Relaxed structures: Fm-3m Ag(100) on Pnma MgB4(101)

10 cells of Ag(100) on 2 of MgB4(101), with [021] along [010]; the film is strained by +0.7% and −4.1% in the plane and +2.4% along its normal. The learned potential PET-MAD placed the film on the substrate, for up to three pairs of terminations. DFT then relaxed up to 6 Å on each side of the interface, with the rest of the substrate held and the rest of the film rigid, and the same atoms of each slab alone.

The interface (Ag60B160Mg40), relaxed in r2SCAN+rVV10:
260
Lattice="8.7544 0 0 0 9.1951 0 0 0 48" pbc="T T F"
Mg 1.054 3.664 7.309
Mg 5.431 3.664 7.309
B 1.095 1.339 7.394
B 5.472 1.339 7.394
Mg 3.278 8.069 7.417
Mg 7.655 8.069 7.417
B 2.468 0.978 8.126
B 4.099 0.983 8.125
B 6.845 0.978 8.126
B 8.476 0.983 8.125
B 3.278 4.794 8.08
B 7.655 4.794 8.08
B 1.091 7.323 8.334
B 5.468 7.323 8.334
B 2.433 6.303 8.618
B 4.125 6.303 8.622
B 6.81 6.303 8.618
B 8.502 6.303 8.622
B 1.093 9.064 8.556
B 5.47 9.064 8.556
B 0.247 4.694 9.289
B 1.932 4.689 9.277
B 4.624 4.694 9.289
B 6.309 4.689 9.277
B 3.283 1.929 9.455
B 7.66 1.929 9.455
B 3.279 3.665 9.514
B 7.656 3.665 9.514
B 1.092 6.197 9.844
B 5.469 6.197 9.844
B 0.256 0.793 9.877
B 1.936 0.791 9.875
B 4.633 0.793 9.877
B 6.313 0.791 9.875
Mg 3.284 7.725 10.445
Mg 7.661 7.725 10.445
Mg 1.097 2.892 10.722
Mg 5.474 2.892 10.722
B 3.284 0.847 10.904
B 7.661 0.847 10.904
B 1.094 6.79 11.49
B 5.471 6.79 11.49
Mg 3.286 4.773 11.6
Mg 7.663 4.773 11.6
Mg 1.094 9.086 12.007
Mg 5.471 9.086 12.007
B 3.283 1.475 12.52
B 7.66 1.475 12.52
B 2.443 6.842 12.536
B 4.123 6.842 12.536
B 6.82 6.842 12.536
B 8.5 6.842 12.536
B 1.094 3.997 12.841
B 5.471 3.997 12.841
B 1.094 5.732 12.979
B 5.471 5.732 12.979
B 2.443 2.99 13.088
B 4.123 2.99 13.088
B 6.82 2.99 13.088
B 8.5 2.99 13.088
B 0.254 1.376 13.71
B 1.934 1.376 13.71
B 4.632 1.376 13.71
B 6.311 1.376 13.71
B 3.283 7.829 13.819
B 7.66 7.829 13.819
B 3.283 0.369 13.957
B 7.66 0.369 13.957
B 1.094 2.891 14.278
B 5.471 2.891 14.278
B 0.254 6.719 14.262
B 1.934 6.719 14.262
B 4.632 6.719 14.262
B 6.311 6.719 14.262
Mg 3.283 4.475 14.791
Mg 7.66 4.475 14.791
Mg 1.094 8.783 15.183
Mg 5.471 8.783 15.183
B 3.283 6.778 15.297
B 7.66 6.778 15.297
B 1.094 3.532 15.897
B 5.471 3.532 15.897
Mg 3.283 1.527 16.011
Mg 7.66 1.527 16.011
Mg 1.094 5.835 16.403
Mg 5.471 5.835 16.403
B 2.443 3.591 16.932
B 4.123 3.591 16.932
B 6.82 3.591 16.932
B 8.5 3.591 16.932
B 3.283 7.419 16.916
B 7.66 7.419 16.916
B 1.094 0.746 17.237
B 5.471 0.746 17.237
B 1.094 2.482 17.375
B 5.471 2.482 17.375
B 2.443 8.934 17.483
B 4.123 8.934 17.483
B 6.82 8.934 17.483
B 8.5 8.934 17.483
B 0.254 7.32 18.106
B 1.934 7.32 18.106
B 4.632 7.32 18.106
B 6.311 7.32 18.106
B 3.283 4.578 18.214
B 7.66 4.578 18.214
B 3.283 6.313 18.353
B 7.66 6.313 18.353
B 0.254 3.468 18.658
B 1.934 3.468 18.658
B 4.632 3.468 18.658
B 6.311 3.468 18.658
B 1.094 8.835 18.674
B 5.471 8.835 18.674
Mg 3.283 1.224 19.187
Mg 7.66 1.224 19.187
Mg 1.094 5.532 19.579
Mg 5.471 5.532 19.579
B 3.283 3.527 19.693
B 7.66 3.527 19.693
B 1.094 0.281 20.293
B 5.471 0.281 20.293
Mg 3.283 7.471 20.407
Mg 7.66 7.471 20.407
Mg 1.094 2.584 20.799
Mg 5.471 2.584 20.799
B 2.443 0.34 21.328
B 4.123 0.34 21.328
B 6.82 0.34 21.328
B 8.5 0.34 21.328
B 3.283 4.168 21.311
B 7.66 4.168 21.311
B 1.094 6.69 21.633
B 5.471 6.69 21.633
B 1.094 8.426 21.771
B 5.471 8.426 21.771
B 2.443 5.683 21.879
B 4.123 5.683 21.879
B 6.82 5.683 21.879
B 8.5 5.683 21.879
B 0.254 4.069 22.502
B 1.934 4.069 22.502
B 4.632 4.069 22.502
B 6.311 4.069 22.502
B 3.283 1.327 22.61
B 7.66 1.327 22.61
B 3.283 3.062 22.749
B 7.66 3.062 22.749
B 0.254 0.217 23.053
B 1.934 0.217 23.053
B 4.632 0.217 23.053
B 6.311 0.217 23.053
B 1.094 5.584 23.07
B 5.471 5.584 23.07
Mg 3.276 7.167 23.589
Mg 7.672 7.165 23.586
Mg 1.083 2.272 24.005
Mg 5.474 2.269 24.016
B 3.276 0.278 24.081
B 7.665 0.291 24.099
B 1.094 6.236 24.666
B 5.476 6.223 24.669
Mg 3.282 4.218 24.812
Mg 7.653 4.206 24.855
Mg 1.08 8.536 25.227
Mg 5.492 8.515 25.184
B 3.261 0.926 25.685
B 7.672 0.941 25.733
B 2.444 6.283 25.693
B 4.129 6.286 25.695
B 6.823 6.293 25.702
B 8.502 6.296 25.696
B 5.47 3.448 26.086
B 1.086 3.452 26.054
B 4.119 2.423 26.25
B 1.094 5.182 26.156
B 5.473 5.182 26.176
B 2.433 2.43 26.263
B 8.498 2.438 26.333
B 6.817 2.442 26.356
B 4.626 0.803 26.84
B 0.255 0.828 26.944
B 1.934 0.829 26.91
B 6.304 0.806 26.878
B 3.281 7.266 26.955
B 7.663 7.283 26.97
B 3.279 9.005 27.132
B 7.657 9.008 27.208
B 1.943 6.149 27.415
B 0.269 6.178 27.425
B 4.637 6.183 27.421
B 6.303 6.199 27.437
B 5.427 2.272 27.472
B 1.118 2.354 27.489
Mg 3.282 3.84 27.941
Mg 7.755 3.871 28.061
Mg 5.397 8.292 28.241
Mg 1.208 8.255 28.307
B 3.28 6.117 28.411
B 7.68 6.127 28.386
Ag 4.815 2.17 29.736
Ag 1.211 3.267 29.76
Ag 8.201 0.069 30.199
Ag 2.339 0.85 30.215
Ag 6.45 5.67 30.29
Ag 0.369 6.388 30.271
Ag 3.082 7.407 30.346
Ag 3.761 4.769 30.365
Ag 7.324 2.769 30.47
Ag 5.608 8.511 30.751
Ag 2.982 2.858 32.242
Ag 0.434 1.856 32.343
Ag 1.238 8.334 32.311
Ag 5.562 3.802 32.389
Ag 8.26 4.588 32.366
Ag 2.064 5.578 32.436
Ag 3.799 0.178 32.535
Ag 6.519 1.082 32.549
Ag 4.731 6.505 32.517
Ag 7.429 7.363 32.464
Ag 8.267 0.058 34.538
Ag 1.241 3.729 34.513
Ag 0.373 6.486 34.545
Ag 2.964 7.463 34.535
Ag 5.62 8.366 34.549
Ag 2.087 1.033 34.555
Ag 4.719 1.972 34.551
Ag 7.373 2.85 34.553
Ag 3.833 4.681 34.555
Ag 6.497 5.57 34.558
Ag 3.859 0.083 36.669
Ag 6.486 1.003 36.669
Ag 0.357 1.922 36.669
Ag 2.984 2.842 36.669
Ag 5.61 3.761 36.669
Ag 8.236 4.681 36.669
Ag 2.108 5.6 36.669
Ag 4.735 6.52 36.669
Ag 7.361 7.439 36.669
Ag 1.233 8.359 36.669
Ag 8.23 0.08 38.763
Ag 2.102 0.999 38.763
Ag 4.728 1.919 38.763
Ag 7.354 2.838 38.763
Ag 1.226 3.758 38.763
Ag 3.853 4.677 38.763
Ag 6.479 5.597 38.763
Ag 0.351 6.516 38.763
Ag 2.977 7.436 38.763
Ag 5.604 8.355 38.763
Ag 3.851 0.081 40.823
Ag 6.478 1.001 40.823
Ag 0.35 1.92 40.823
Ag 2.976 2.84 40.823
Ag 5.602 3.759 40.823
Ag 8.229 4.679 40.823
Ag 2.1 5.598 40.823
Ag 4.727 6.518 40.823
Ag 7.353 7.437 40.823
Ag 1.225 8.357 40.823

The strained slab of Fm-3m Ag(100) alone (Ag60), relaxed in r2SCAN+rVV10:
60
Lattice="8.7544 0 0 0 9.1951 0 0 0 24" pbc="T T F"
Ag 8.229 0.077 6.757
Ag 2.1 0.997 6.757
Ag 4.727 1.916 6.757
Ag 7.353 2.836 6.757
Ag 1.225 3.756 6.757
Ag 3.851 4.675 6.757
Ag 6.478 5.595 6.757
Ag 0.35 6.514 6.757
Ag 2.976 7.434 6.757
Ag 5.602 8.353 6.757
Ag 3.852 0.077 8.814
Ag 6.478 0.997 8.814
Ag 0.35 1.916 8.814
Ag 2.977 2.836 8.814
Ag 5.603 3.755 8.814
Ag 8.229 4.675 8.814
Ag 2.101 5.594 8.814
Ag 4.728 6.514 8.814
Ag 7.354 7.433 8.814
Ag 1.226 8.353 8.814
Ag 8.23 0.077 10.93
Ag 2.102 0.997 10.93
Ag 4.729 1.916 10.93
Ag 7.355 2.836 10.93
Ag 1.227 3.755 10.93
Ag 3.853 4.675 10.93
Ag 6.48 5.594 10.93
Ag 0.351 6.514 10.93
Ag 2.978 7.433 10.93
Ag 5.604 8.353 10.93
Ag 3.855 0.078 13.046
Ag 6.481 0.997 13.046
Ag 0.353 1.917 13.046
Ag 2.979 2.836 13.046
Ag 5.606 3.756 13.046
Ag 8.232 4.675 13.046
Ag 2.104 5.595 13.046
Ag 4.73 6.514 13.046
Ag 7.357 7.434 13.046
Ag 1.229 8.353 13.046
Ag 8.226 0.074 15.14
Ag 2.098 0.994 15.14
Ag 4.724 1.913 15.14
Ag 7.35 2.833 15.14
Ag 1.222 3.752 15.14
Ag 3.848 4.672 15.14
Ag 6.475 5.591 15.14
Ag 0.347 6.511 15.14
Ag 2.973 7.43 15.14
Ag 5.599 8.35 15.14
Ag 3.847 0.076 17.2
Ag 6.473 0.995 17.2
Ag 0.345 1.915 17.2
Ag 2.972 2.834 17.2
Ag 5.598 3.754 17.2
Ag 8.224 4.673 17.2
Ag 2.096 5.593 17.2
Ag 4.723 6.512 17.2
Ag 7.349 7.432 17.2
Ag 1.221 8.351 17.2
